InMnF4 (P-43m)

InMnF4 was modelled from InTiF4 (P-43m; itself a randomly generated crystal) by replacing Ti by Mn.

We optimised the atoms and lattice with plane-wave PBEsol in Quantum ESPRESSO, keeping the symmetry. We then ran LDA+U (GPAW; U = 3.7 eV on Cr 3d, U = 3.9 eV on Mn 3d) on the result. For comparison we relaxed it with the machine-learned potential MACE-MPA-0.

Computing times, on virtual CPUs of a shared server
Method | k-points | One run
PBEsol (Quantum ESPRESSO) | 7×7×7 | 1.8 min on 2 CPUs
LDA+U (GPAW) | 7×7×7 | not given
MACE-MPA-0 | n/a | under 1 s on 1 CPU
One run is the wall time to compute the 6-atom cell from scratch, at fixed geometry with those k-points, plus any analysis of its bands, orbitals and charges, which differs between methods.

A machine-learned potential finds that this structure, once disturbed, distorts and gains at least 196 meV per atom. The density of states is a broadened average over interpolated bands, and can be 20% or more from the value at the Fermi level itself. PBEsol often misses the gap of magnetic compounds like this one. The formation energy's elemental references include antiferromagnetic fcc Mn. Bulk InMnF4 was computed with parallel spins. At its relaxed geometry under PBEsol, the lower of two antiparallel starts ends about 50 meV per magnetic atom lower, so the moment, gap and stability given are not the ground state's.

The crystal is cubic (P-43m). Its primitive cell in extended XYZ format, in Å:
6
Lattice="-4.7499 0 0 0 0 4.7499 0 4.7499 0" pbc="T T T"
F -3.632 1.118 1.118
F -1.118 3.632 1.118
F -1.118 1.118 3.632
F -3.632 3.632 3.632
Mn 0 0 0
In -2.375 2.375 2.375

At 0 K, MACE-MPA-0 finds it unstable, with imaginary vibration at the zone centre (down to 42i cm⁻¹).

Method | Formation energy (eV/atom) | Spin moment per atom (μB) | Volume per atom (Å³) | Density of states at E_F (states/eV per atom)
PBEsol | −2.005 | 0.71 | 17.86 | 0.22
LDA+U | n/a | 0.75 | n/a | 0.31
MACE-MPA-0 | n/a | n/a | 19.05 | n/a

It has no band gap in PBEsol.